Relaxed surfaces of Zr3TlC2 (P63/mmc)

Miller indices refer to the conventional cell with roughly a = 3.4 Å, c = 20.4 Å. A slab's termination, or an adsorbate's site, needn't be the most stable one. Unless it was free, the lattice is the bulk crystal's, which may come from another functional.

A (10-12) slab (16 C, 8 Tl and 24 Zr atoms), relaxed in r2SCAN:
48
Lattice="3.3747 0 0 0 21.1779 0 0 0 28.5852" pbc="T T F"
Zr 1.687 6.84 7.739
Tl 1.687 3.914 8.51
C 0 7.732 8.725
Zr 0 1.367 9.104
C 1.687 0.059 9.62
Zr 1.687 8.715 10.187
Zr 0 19.635 10.282
Zr 0 6.054 10.376
C 1.687 18.024 10.656
Zr 0 16.659 11.196
C 0 9.867 11.317
Tl 1.687 13.871 11.388
Tl 0 3.265 11.521
C 1.687 6.957 11.624
Zr 1.687 0.631 11.857
Zr 1.687 10.835 12.431
C 0 20.393 12.411
Zr 0 8.078 12.906
Zr 1.687 18.782 12.944
Zr 1.687 5.358 13.253
C 0 17.147 13.392
Zr 1.687 15.766 13.986
C 1.687 9.281 14.137
Tl 0 13.053 14.109
C 0 6.25 14.448
Tl 1.687 2.479 14.476
Zr 0 20.944 14.599
C 1.687 19.562 15.193
Zr 0 10.173 15.333
Zr 0 17.927 15.641
Zr 1.687 7.454 15.68
Zr 0 4.697 16.155
C 1.687 16.316 16.174
Zr 0 14.9 16.728
C 0 8.574 16.961
Tl 1.687 12.266 17.064
Tl 0 1.661 17.197
C 1.687 5.664 17.268
Zr 1.687 20.05 17.389
C 0 18.685 17.929
Zr 1.687 9.477 18.21
Zr 1.687 17.075 18.303
Zr 0 6.816 18.398
C 0 15.472 18.965
Zr 1.687 14.165 19.481
C 1.687 7.8 19.86
Tl 0 11.618 20.076
Zr 0 8.692 20.846

A (0001) slab (4 C, 2 Tl and 6 Zr atoms), relaxed in r2SCAN with the first 5 atoms held:
12
Lattice="3.3747 0 0 -1.6873 2.9225 0 0 0 32.8258" pbc="T T F"
Zr 0 1.948 12.619
Tl 0 0 15.148
Zr 0 1.948 17.678
C 1.687 0.974 18.821
Zr 0 0 20.237
Zr 1.687 0.974 7.525
C 0 1.948 8.63
Zr 0 0 10.069
C 1.687 0.974 11.48
C 0 1.948 21.645
Zr 1.687 0.974 22.796
Tl 0 0 25.369

A (10-10) slab (16 C, 8 Tl and 24 Zr atoms), relaxed in r2SCAN with the first 24 atoms held:
48
Lattice="3.3747 0 0 0 20.3553 0 0 0 29.6127" pbc="T T F"
C 1.687 1.416 12.371
C 1.687 8.761 12.371
Zr 1.687 12.737 12.371
Zr 1.687 17.796 12.371
Zr 0 0 13.345
Tl 0 5.089 13.345
Zr 0 10.178 13.345
Tl 0 15.267 13.345
Zr 1.687 2.559 14.319
Zr 1.687 7.618 14.319
C 1.687 11.594 14.319
C 1.687 18.939 14.319
C 0 1.416 15.293
C 0 8.761 15.293
Zr 0 12.737 15.293
Zr 0 17.796 15.293
Zr 1.687 0 16.268
Tl 1.687 5.089 16.268
Zr 1.687 10.178 16.268
Tl 1.687 15.267 16.268
Zr 0 2.559 17.242
Zr 0 7.618 17.242
C 0 11.594 17.242
C 0 18.939 17.242
Tl 0 5.089 7.558
Zr 1.687 2.527 8.582
Zr 1.687 7.651 8.582
C 0 1.413 9.445
C 0 8.765 9.445
Tl 1.687 5.089 10.351
Zr 1.687 0.041 10.575
Zr 1.687 10.137 10.575
Zr 0 2.611 11.418
Zr 0 7.566 11.418
C 0 11.575 11.417
C 0 18.958 11.417
C 1.687 1.397 18.196
C 1.687 8.781 18.196
Zr 1.687 12.789 18.195
Zr 1.687 17.744 18.195
Zr 0 10.219 19.038
Zr 0 20.315 19.038
Tl 0 15.267 19.262
C 1.687 11.591 20.167
C 1.687 18.942 20.167
Zr 0 12.704 21.031
Zr 0 17.829 21.031
Tl 1.687 15.267 22.054

A (1 0 -1 15) slab (36 C, 18 Tl and 54 Zr atoms), relaxed in r2SCAN with the first 64 atoms held:
108
Lattice="3.3747 0 0 1.6873 48.3335 0 0 0 30.3474" pbc="T T F"
C 1.687 47.474 11.819
Zr 1.687 26.112 12.078
C 1.687 4.751 12.337
Tl 1.687 13.366 12.385
Zr 1.687 43.458 12.423
C 1.687 28.476 12.542
Zr 3.375 18.85 12.628
Zr 1.687 0.62 12.693
C 3.375 21.098 12.844
Zr 1.687 30.725 12.758
Zr 3.375 6.116 12.963
Tl 3.375 36.208 13.001
C 3.375 44.823 13.05
Zr 3.375 23.462 13.309
C 3.375 2.1 13.568
Tl 3.375 10.716 13.616
Zr 3.375 40.807 13.654
C 3.375 25.825 13.773
Zr 1.687 16.199 13.859
Zr 1.687 46.303 13.924
Zr 3.375 28.074 13.989
C 1.687 18.447 14.075
Zr 1.687 3.465 14.194
Tl 1.687 33.557 14.232
C 1.687 42.172 14.28
Zr 1.687 20.811 14.539
Tl 1.687 8.065 14.847
C 3.375 47.783 14.798
Zr 1.687 38.157 14.885
C 1.687 23.175 15.004
Zr 3.375 13.548 15.09
Zr 1.687 25.423 15.22
Zr 3.375 43.652 15.155
C 3.375 15.797 15.306
Zr 3.375 0.815 15.425
Tl 3.375 30.906 15.463
C 3.375 39.522 15.511
Zr 3.375 18.16 15.77
C 1.687 45.132 16.029
Tl 3.375 5.414 16.078
Zr 3.375 35.506 16.116
C 3.375 20.524 16.234
Zr 1.687 10.897 16.321
Zr 1.687 41.002 16.386
C 1.687 13.146 16.537
Zr 3.375 22.772 16.45
Tl 1.687 28.256 16.693
C 1.687 36.871 16.742
Zr 3.375 46.497 16.656
Zr 1.687 15.51 17.001
Tl 1.687 2.763 17.309
Zr 1.687 32.855 17.346
C 3.375 42.482 17.26
C 1.687 17.873 17.465
Zr 3.375 8.247 17.552
Zr 3.375 38.351 17.616
Zr 1.687 20.122 17.681
C 3.375 10.495 17.768
Tl 3.375 25.605 17.924
Zr 1.687 43.847 17.886
C 3.375 34.22 17.973
Zr 3.375 12.859 18.232
Tl 3.375 0.113 18.54
C 1.687 39.831 18.491
Zr 3.375 5.785 7.576
C 1.687 7.089 8.182
Zr 1.687 3.107 8.748
Zr 1.687 26.557 9.015
Zr 3.375 8.49 9.148
C 3.375 4.439 9.36
C 1.687 10.058 9.905
Zr 3.375 0.426 9.979
Zr 3.375 24.131 10.164
Zr 1.687 5.915 10.281
C 3.375 26.38 10.381
C 1.687 1.783 10.558
Zr 3.375 11.306 10.592
Zr 3.375 28.73 10.937
C 3.375 7.39 11.107
Zr 3.375 46.117 11.215
Zr 1.687 21.489 11.417
Zr 3.375 3.278 11.472
C 3.375 30.749 11.523
C 1.687 23.697 11.607
Zr 1.687 8.743 11.805
C 3.375 15.231 18.675
Zr 1.687 35.788 18.751
Zr 3.375 17.487 18.905
Zr 1.687 5.488 18.963
C 1.687 7.872 19.026
Zr 3.375 41.185 19.094
Tl 1.687 22.952 19.21
Zr 1.687 10.252 19.457
C 3.375 37.172 19.695
Tl 3.375 45.779 19.847
C 1.687 12.624 19.923
Zr 1.687 14.858 20.119
C 3.375 5.568 20.18
Zr 1.687 38.507 20.33
Tl 3.375 20.279 20.476
Zr 3.375 7.627 20.614
Tl 1.687 42.992 21.059
C 3.375 9.975 21.194
Zr 3.375 12.241 21.377
Tl 1.687 17.578 21.687
Tl 3.375 40.419 22.269
Zr 1.687 9.772 22.544
Tl 3.375 14.942 23.025

A (10-11) slab (16 C, 8 Tl and 24 Zr atoms), relaxed in r2SCAN with the first 26 atoms held:
48
Lattice="3.3747 0 0 1.6873 20.5641 0 0 0 29.5871" pbc="T T F"
C 1.687 0.71 11.8
Tl 1.687 14.696 11.839
C 3.375 10.923 12.282
Zr 1.687 19.733 12.563
C 1.687 7.98 12.843
Tl 3.375 4.206 13.286
C 3.375 18.193 13.326
Zr 1.687 11.915 13.408
Zr 1.687 1.564 13.891
Zr 3.375 9.244 14.009
Zr 1.687 16.923 14.127
Zr 1.687 6.572 14.61
C 3.375 0.294 14.692
Tl 3.375 14.281 14.732
C 1.687 10.507 15.175
Zr 3.375 19.318 15.455
C 3.375 7.565 15.736
Tl 1.687 3.791 16.179
C 1.687 17.778 16.218
Zr 3.375 11.5 16.301
Zr 3.375 1.149 16.783
Zr 1.687 8.828 16.902
Zr 3.375 16.508 17.02
Zr 3.375 6.157 17.502
Tl 1.687 13.865 17.625
C 3.375 20.443 17.585
Tl 3.375 5.054 7.551
Zr 1.687 2.382 8.208
C 3.375 1.153 8.901
Zr 1.687 7.439 8.932
Zr 3.375 20.21 9.811
C 3.375 8.411 9.946
Tl 1.687 4.649 10.321
C 1.687 18.665 10.439
Zr 3.375 2.04 11.032
Zr 3.375 17.398 11.198
Zr 1.687 9.616 11.262
Zr 3.375 6.944 11.725
C 3.375 10.072 18.044
Zr 1.687 18.903 18.208
C 1.687 7.161 18.599
C 3.375 17.388 19.144
Zr 1.687 11.137 19.174
Zr 3.375 8.463 19.637
Zr 1.687 16.137 19.79
Tl 3.375 13.583 20.677
C 1.687 9.614 20.977
Zr 3.375 10.67 21.81

A (20-23) slab (32 C, 16 Tl and 48 Zr atoms), relaxed in r2SCAN with the first 54 atoms held:
96
Lattice="3.3747 0 0 1.6873 41.6441 0 0 0 29.9431" pbc="T T F"
Zr 3.375 6.627 11.842
Tl 3.375 24.874 11.786
Zr 3.375 16.987 12.08
Zr 1.687 40.414 12.143
Zr 1.687 22.196 12.205
Zr 1.687 32.556 12.443
Tl 1.687 14.309 12.5
C 3.375 10.514 12.679
C 3.375 38.824 12.797
C 3.375 20.874 12.917
Zr 3.375 29.849 12.857
C 1.687 7.539 13.035
Tl 3.375 3.744 13.214
Zr 1.687 27.142 13.27
Zr 1.687 37.501 13.509
Zr 1.687 1.066 13.634
Zr 1.687 19.284 13.571
Zr 1.687 11.426 13.872
Tl 3.375 34.823 13.928
C 1.687 31.028 14.108
C 3.375 17.694 14.225
Zr 3.375 8.719 14.285
C 1.687 41.388 14.346
C 3.375 28.054 14.463
Tl 1.687 24.259 14.643
Zr 1.687 6.012 14.699
Zr 1.687 16.372 14.937
Zr 3.375 39.798 15
Zr 3.375 21.581 15.062
Zr 3.375 31.94 15.3
Tl 3.375 13.694 15.357
C 1.687 9.898 15.536
Zr 1.687 29.233 15.714
C 1.687 38.208 15.654
C 1.687 20.258 15.774
C 3.375 6.924 15.892
Tl 1.687 3.129 16.071
Zr 3.375 26.526 16.128
Zr 3.375 18.668 16.428
Zr 3.375 36.886 16.366
Zr 3.375 0.451 16.491
Zr 3.375 10.811 16.729
Tl 1.687 34.208 16.785
C 3.375 30.413 16.965
Zr 1.687 8.104 17.143
C 1.687 17.079 17.082
C 3.375 40.773 17.203
C 1.687 27.439 17.32
Tl 3.375 23.643 17.5
Zr 3.375 5.397 17.556
Zr 3.375 15.756 17.794
Zr 1.687 20.965 17.919
Zr 1.687 39.183 17.857
Zr 1.687 31.325 18.158
Tl 3.375 4.999 7.557
Zr 1.687 28.341 7.828
Zr 1.687 2.286 8.031
C 3.375 1.008 8.631
C 3.375 29.327 8.733
Tl 1.687 25.361 8.766
Zr 1.687 7.291 9.09
Zr 3.375 41.081 9.431
Zr 3.375 22.754 9.47
C 1.687 39.495 9.948
C 1.687 21.458 10.028
C 3.375 8.193 10.165
Zr 1.687 30.397 10.157
Tl 1.687 4.408 10.296
Zr 3.375 27.696 10.431
Zr 3.375 38.178 10.619
Zr 3.375 1.74 10.82
Zr 3.375 19.894 10.855
Tl 1.687 35.437 11.093
C 3.375 31.579 11.286
C 1.687 18.314 11.397
C 1.687 0.357 11.487
Zr 1.687 9.299 11.569
C 1.687 28.684 11.63
Tl 1.687 13.058 18.324
C 3.375 9.262 18.372
Zr 3.375 28.643 18.424
C 3.375 19.638 18.603
C 3.375 37.612 18.587
C 1.687 6.32 18.72
Zr 1.687 18.06 19.145
Zr 1.687 36.282 19.108
Zr 1.687 10.237 19.58
Zr 3.375 7.543 19.848
Tl 3.375 33.673 19.818
C 1.687 29.709 19.852
C 3.375 16.498 19.973
Zr 1.687 15.208 20.546
Zr 3.375 30.687 20.766
C 1.687 8.592 21.27
Tl 3.375 12.585 21.284
Zr 3.375 9.585 22.177

A (20-21) slab (32 C, 16 Tl and 48 Zr atoms), relaxed in r2SCAN with the first 60 atoms held:
96
Lattice="3.3747 0 0 1.6873 40.8155 0 0 0 30.6087" pbc="T T F"
Zr 3.375 37.914 11.811
C 3.375 11.285 11.853
Tl 1.687 25.17 11.873
C 1.687 1.064 12.095
Zr 1.687 30.245 12.237
C 3.375 18.611 12.378
C 1.687 8.39 12.621
Tl 1.687 35.321 12.601
Zr 3.375 22.577 12.663
Zr 1.687 12.356 12.906
Zr 3.375 27.623 13.025
Zr 1.687 40.397 12.966
Tl 3.375 4.657 13.33
Zr 1.687 17.402 13.268
C 3.375 31.588 13.31
C 1.687 21.367 13.553
Zr 3.375 9.733 13.694
C 3.375 38.914 13.836
Zr 1.687 2.064 14.121
Tl 3.375 14.809 14.059
C 1.687 28.693 14.079
Zr 3.375 19.885 14.423
Zr 1.687 32.659 14.364
Zr 1.687 7.111 14.483
Zr 1.687 37.705 14.726
C 1.687 11.076 14.768
Tl 3.375 24.96 14.788
C 3.375 0.855 15.01
Zr 3.375 30.036 15.152
C 1.687 18.402 15.294
C 3.375 8.181 15.536
Tl 3.375 35.112 15.516
Zr 1.687 22.368 15.578
Zr 3.375 12.146 15.821
Zr 1.687 27.414 15.94
Zr 3.375 40.188 15.881
Tl 1.687 4.448 16.245
Zr 3.375 17.192 16.183
C 1.687 31.379 16.225
C 3.375 21.158 16.468
Zr 1.687 9.524 16.61
C 1.687 38.705 16.751
Zr 3.375 1.855 17.036
Tl 1.687 14.6 16.974
C 3.375 28.484 16.994
Zr 1.687 19.675 17.338
Zr 3.375 32.449 17.279
Zr 3.375 6.901 17.398
Zr 3.375 37.495 17.641
C 3.375 10.867 17.683
Tl 1.687 24.751 17.703
C 1.687 0.645 17.926
Zr 1.687 29.827 18.067
C 3.375 18.193 18.209
Tl 1.687 34.903 18.431
C 1.687 7.972 18.451
Zr 3.375 22.158 18.493
Zr 1.687 11.937 18.736
Zr 1.687 39.978 18.796
Zr 3.375 27.204 18.855
Tl 3.375 5.07 7.552
Zr 1.687 2.444 8.399
Zr 1.687 7.557 8.762
Tl 3.375 25.353 9.049
C 3.375 1.268 9.181
C 3.375 8.607 9.702
Zr 1.687 22.729 9.852
Zr 1.687 27.829 10.199
Zr 3.375 40.639 10.205
Tl 1.687 4.874 10.342
C 3.375 21.545 10.614
Zr 1.687 9.897 10.926
C 1.687 39.143 10.95
C 3.375 28.935 11.103
Zr 3.375 2.325 11.232
Zr 3.375 7.27 11.583
Zr 1.687 20.099 11.653
Zr 1.687 16.928 19.072
C 3.375 31.147 19.121
Zr 3.375 9.34 19.383
C 1.687 20.929 19.362
C 3.375 38.528 19.735
C 1.687 28.282 19.879
Tl 3.375 14.362 19.956
Zr 3.375 19.431 20.098
Zr 1.687 32.288 20.168
Zr 1.687 37.287 20.443
C 1.687 10.623 20.618
Zr 3.375 29.653 20.82
C 1.687 17.98 21.126
Tl 3.375 34.82 21.503
Zr 3.375 11.677 21.553
Zr 3.375 16.802 21.901
C 1.687 30.898 22.075
Tl 1.687 14.17 22.746
Zr 3.375 32.003 22.839

A (1 0 -1 13) slab (32 C, 16 Tl and 48 Zr atoms), relaxed in r2SCAN with the first 62 atoms held:
96
Lattice="3.3747 0 0 1.6873 43.1024 0 0 0 31.0135" pbc="T T F"
C 1.687 40.37 11.728
C 1.687 18.39 11.958
Zr 1.687 42.757 12.056
C 3.375 24.021 12.155
C 3.375 2.041 12.385
Zr 3.375 19.917 12.746
Zr 1.687 25.42 12.702
Zr 1.687 14.415 12.791
Zr 3.375 35.537 13.021
Tl 1.687 30.049 13.091
C 3.375 37.794 13.108
C 3.375 15.814 13.338
Zr 3.375 40.181 13.436
C 1.687 21.445 13.535
Tl 3.375 7.21 13.781
C 3.375 42.567 13.765
Zr 1.687 1.722 13.852
Zr 1.687 17.341 14.127
Zr 3.375 22.843 14.082
Zr 3.375 11.839 14.171
Zr 1.687 32.961 14.401
Tl 3.375 27.473 14.472
C 1.687 35.218 14.488
C 1.687 13.238 14.718
Zr 1.687 37.604 14.817
C 3.375 18.869 14.915
C 1.687 39.991 15.145
Tl 1.687 4.634 15.162
Zr 1.687 42.248 15.232
Zr 3.375 14.765 15.507
Zr 1.687 20.267 15.462
Zr 1.687 9.263 15.551
Zr 3.375 30.385 15.781
Tl 1.687 24.897 15.852
C 3.375 32.642 15.868
C 3.375 10.661 16.099
Zr 3.375 35.028 16.197
C 1.687 16.293 16.295
Tl 3.375 2.057 16.542
C 3.375 37.415 16.525
Zr 3.375 39.672 16.613
Zr 3.375 17.691 16.843
Zr 3.375 6.687 16.931
Zr 1.687 12.189 16.887
Tl 3.375 22.321 17.232
Zr 1.687 27.809 17.161
C 1.687 30.066 17.249
C 1.687 8.085 17.479
Zr 1.687 32.452 17.577
C 3.375 13.717 17.675
C 1.687 34.838 17.905
Tl 3.375 42.584 17.922
Zr 1.687 37.096 17.993
Zr 1.687 15.115 18.223
Zr 1.687 4.111 18.311
Zr 3.375 9.613 18.267
Tl 1.687 19.744 18.612
C 3.375 27.49 18.629
C 3.375 5.509 18.859
Zr 3.375 29.876 18.957
C 1.687 11.141 19.056
C 3.375 32.262 19.286
Zr 1.687 2.545 7.73
Zr 3.375 22.186 8.717
Zr 3.375 0.133 8.874
C 3.375 2.467 9.065
C 1.687 23.522 9.235
Zr 1.687 19.582 10.049
Zr 3.375 24.986 10.102
Zr 3.375 40.701 10.274
C 3.375 42.929 10.39
C 3.375 20.956 10.58
C 1.687 26.603 10.748
Zr 1.687 2.079 10.767
Zr 3.375 16.997 11.432
Zr 1.687 22.488 11.41
Zr 3.375 27.885 11.383
Zr 1.687 38.118 11.663
Zr 3.375 34.525 19.366
Tl 1.687 40.012 19.373
Zr 1.687 7.119 19.547
Zr 3.375 12.527 19.58
Tl 3.375 17.141 20.083
Zr 1.687 27.434 20.246
C 3.375 8.554 20.409
C 1.687 29.682 20.637
Zr 1.687 31.936 20.753
Tl 3.375 37.377 20.777
Zr 1.687 9.925 20.967
Tl 1.687 14.432 21.445
C 3.375 27.03 21.942
Tl 1.687 34.735 22.143
Zr 3.375 29.386 22.16
Tl 3.375 11.937 22.799
Zr 1.687 26.944 23.28
Tl 3.375 32.198 23.663

A (1 0 -1 14) slab (32 C, 16 Tl and 48 Zr atoms), relaxed in r2SCAN with the first 48 atoms held:
96
Lattice="3.3747 0 0 0 45.6994 0 0 0 28.7903" pbc="T T F"
C 1.687 29.058 11.927
C 0 45.413 11.995
Zr 1.687 31.312 12.083
Tl 1.687 13.95 12.178
Tl 0 36.8 12.178
Zr 0 19.438 12.273
C 1.687 5.336 12.361
C 0 21.691 12.429
Zr 0 41.415 12.707
Zr 1.687 1.217 12.829
Zr 0 24.066 12.829
Zr 0 6.718 12.951
C 0 26.442 13.229
C 1.687 42.796 13.296
Zr 0 28.695 13.385
Tl 0 11.333 13.48
Tl 1.687 34.183 13.48
Zr 1.687 16.821 13.575
C 0 2.72 13.663
C 1.687 19.075 13.73
Zr 1.687 38.799 14.009
Zr 1.687 21.45 14.131
Zr 0 44.3 14.131
Zr 1.687 4.101 14.252
C 1.687 23.825 14.531
C 0 40.18 14.598
Zr 1.687 26.079 14.686
Tl 1.687 8.717 14.781
Tl 0 31.566 14.781
Zr 0 14.204 14.877
C 1.687 0.103 14.965
C 0 16.458 15.032
Zr 0 36.182 15.311
Zr 0 18.833 15.432
Zr 1.687 41.683 15.432
Zr 0 1.485 15.554
C 0 21.209 15.833
C 1.687 37.563 15.9
Zr 0 23.462 15.988
Tl 0 6.1 16.083
Tl 1.687 28.95 16.083
Zr 1.687 11.588 16.178
C 1.687 13.841 16.334
C 0 43.186 16.267
Zr 1.687 33.565 16.612
Zr 1.687 16.217 16.734
Zr 0 39.066 16.734
Zr 1.687 44.567 16.856
Zr 0 6.24 7.574
C 1.687 7.555 8.143
Zr 1.687 27.038 8.471
Zr 1.687 3.588 8.818
Zr 0 8.986 9.073
C 0 4.94 9.391
Zr 0 24.64 9.669
C 1.687 10.569 9.784
C 0 26.893 9.836
Zr 0 0.951 10.122
Zr 1.687 6.441 10.276
Zr 0 29.26 10.325
Zr 0 11.833 10.444
C 1.687 2.321 10.668
C 0 31.298 10.849
Zr 1.687 22.044 10.99
C 0 7.933 11.06
C 1.687 24.25 11.127
Zr 1.687 44.042 11.42
Zr 0 3.84 11.537
Zr 1.687 26.651 11.551
Zr 1.687 9.309 11.722
C 1.687 18.6 17.112
C 0 34.878 17.193
Zr 1.687 20.859 17.277
Tl 1.687 3.482 17.44
Tl 0 26.336 17.452
C 1.687 40.555 17.567
Zr 0 8.862 17.668
C 0 11.25 17.664
Zr 1.687 36.525 17.933
Zr 0 13.644 18.025
Zr 0 41.931 18.134
C 0 16.024 18.427
Zr 0 18.264 18.567
Tl 0 0.835 18.773
Tl 1.687 23.694 18.763
C 0 37.923 18.837
C 1.687 8.978 18.88
Zr 1.687 11.048 19.256
Zr 1.687 39.28 19.44
C 1.687 13.416 19.774
Zr 1.687 15.691 19.887
Tl 0 21.036 20.055
Tl 1.687 43.788 20.051
Zr 0 13.247 21.123
Tl 0 41.245 21.325
Tl 1.687 18.427 21.469

A (10-13) slab (16 C, 8 Tl and 24 Zr atoms), relaxed in r2SCAN with the first 23 atoms held:
48
Lattice="3.3747 0 0 1.6873 22.1633 0 0 0 28.6562" pbc="T T F"
C 3.375 9.107 11.757
C 1.687 17.009 11.978
Tl 1.687 12.865 12.315
Zr 3.375 15.574 12.421
Zr 1.687 4.299 12.868
Zr 3.375 7.035 12.986
Zr 1.687 9.771 13.104
Zr 1.687 20.66 13.551
Tl 1.687 1.205 13.657
C 3.375 19.225 13.994
C 3.375 4.964 14.215
Zr 1.687 17.539 14.328
C 1.687 7.951 14.441
C 3.375 15.853 14.663
Tl 3.375 11.709 14.999
Zr 1.687 14.417 15.105
Zr 3.375 3.143 15.552
Zr 1.687 5.879 15.67
Zr 3.375 8.615 15.788
Zr 3.375 19.504 16.235
Tl 3.375 0.049 16.341
C 1.687 18.069 16.678
C 1.687 3.807 16.899
Zr 1.687 6.576 7.752
Tl 1.687 3.469 8.054
Zr 3.375 0.765 8.31
C 3.375 21.557 8.639
C 3.375 7.36 8.835
Zr 1.687 19.87 9.126
C 3.375 18.211 9.335
Tl 3.375 14.051 9.621
Zr 1.687 16.795 9.728
Zr 3.375 5.432 10.177
Zr 1.687 8.136 10.44
Tl 3.375 2.427 10.881
Zr 3.375 21.85 10.93
C 1.687 20.371 11.324
C 1.687 6.146 11.554
Zr 3.375 18.7 11.691
Zr 3.375 16.421 16.881
C 3.375 6.769 17.111
C 1.687 14.731 17.371
Zr 3.375 13.346 17.681
Tl 1.687 10.645 17.789
Zr 3.375 4.772 18.206
Zr 1.687 7.494 18.465
C 1.687 5.526 19.78
Zr 3.375 6.296 20.884

A (0001) slab (8 C, 4 Tl and 12 Zr atoms), relaxed in r2SCAN:
24
Lattice="3.3747 0 0 0 5.8451 0 0 0 35.3553" pbc="T T F"
Tl 0 5.201 7.522
Zr 0 2.016 10.013
Zr 1.687 4.92 10.051
C 1.687 1.05 11.152
C 0 3.943 11.198
Zr 0 0.058 12.59
Zr 1.687 2.981 12.587
C 0 2.005 14.01
C 1.687 4.93 14.008
Zr 1.687 1.032 15.148
Zr 0 3.956 15.146
Tl 0 0.055 17.678
Tl 1.687 2.977 17.678
Zr 1.687 1.034 20.209
Zr 0 3.954 20.208
C 0 2.008 21.347
C 1.687 4.927 21.346
Zr 0 0.059 22.769
Zr 1.687 2.981 22.765
C 1.687 1.021 24.158
C 0 3.972 24.203
Zr 0 1.998 25.304
Zr 1.687 4.939 25.342
Tl 1.687 2.279 27.834

A (1 0 -1 13) slab (32 C, 16 Tl and 48 Zr atoms), relaxed in r2SCAN with the first 58 atoms held:
96
Lattice="3.3747 0 0 1.6873 43.1024 0 0 0 30.2527" pbc="T T F"
C 1.687 40.37 11.728
C 1.687 18.39 11.958
Zr 1.687 42.757 12.056
C 3.375 24.021 12.155
C 3.375 2.041 12.385
Tl 1.687 9.786 12.401
Zr 3.375 4.298 12.472
Zr 3.375 19.917 12.746
Zr 1.687 25.42 12.702
Zr 1.687 14.415 12.791
Zr 3.375 35.537 13.021
Tl 1.687 30.049 13.091
C 3.375 37.794 13.108
C 3.375 15.814 13.338
Zr 3.375 40.181 13.436
C 1.687 21.445 13.535
Tl 3.375 7.21 13.781
C 3.375 42.567 13.765
Zr 1.687 1.722 13.852
Zr 1.687 17.341 14.127
Zr 3.375 22.843 14.082
Zr 3.375 11.839 14.171
Zr 1.687 32.961 14.401
Tl 3.375 27.473 14.472
C 1.687 35.218 14.488
C 1.687 13.238 14.718
Zr 1.687 37.604 14.817
C 3.375 18.869 14.915
C 1.687 39.991 15.145
Tl 1.687 4.634 15.162
Zr 1.687 42.248 15.232
Zr 3.375 14.765 15.507
Zr 1.687 20.267 15.462
Zr 1.687 9.263 15.551
Zr 3.375 30.385 15.781
Tl 1.687 24.897 15.852
C 3.375 32.642 15.868
C 3.375 10.661 16.099
Zr 3.375 35.028 16.197
C 1.687 16.293 16.295
Tl 3.375 2.057 16.542
C 3.375 37.415 16.525
Zr 3.375 39.672 16.613
Zr 3.375 17.691 16.843
Zr 3.375 6.687 16.931
Zr 1.687 12.189 16.887
Tl 3.375 22.321 17.232
Zr 1.687 27.809 17.161
C 1.687 30.066 17.249
C 1.687 8.085 17.479
Zr 1.687 32.452 17.577
C 3.375 13.717 17.675
C 1.687 34.838 17.905
Tl 3.375 42.584 17.922
Zr 1.687 37.096 17.993
Zr 1.687 15.115 18.223
Zr 1.687 4.111 18.311
Zr 3.375 9.613 18.267
Zr 1.687 2.438 7.594
Zr 3.375 0.104 8.877
C 3.375 2.357 8.966
Zr 3.375 4.726 9.385
C 3.375 6.81 9.682
Zr 1.687 19.627 10.082
Zr 3.375 40.667 10.287
C 3.375 42.878 10.356
C 3.375 20.967 10.599
Zr 1.687 2.18 10.693
Zr 1.687 6.98 10.89
C 1.687 4.584 10.978
Zr 3.375 17.017 11.422
Zr 1.687 22.432 11.48
Zr 1.687 38.119 11.661
C 3.375 27.841 18.388
Tl 1.687 19.714 18.685
C 3.375 5.521 18.887
Zr 3.375 29.887 18.88
C 1.687 11.135 19.057
C 3.375 32.279 19.313
Zr 3.375 34.537 19.371
Tl 1.687 39.94 19.41
Zr 1.687 7.054 19.608
Zr 3.375 12.54 19.6
Zr 3.375 1.631 19.663
Tl 3.375 17.075 20.11
C 1.687 2.918 20.268
C 3.375 8.568 20.426
Zr 1.687 32.097 20.693
Tl 3.375 37.32 20.776
Zr 3.375 4.558 20.923
Zr 1.687 9.967 20.977
Tl 1.687 14.404 21.523
C 1.687 6.027 21.784
Zr 3.375 7.375 22.301
Tl 1.687 34.764 22.272
Tl 3.375 11.795 22.962
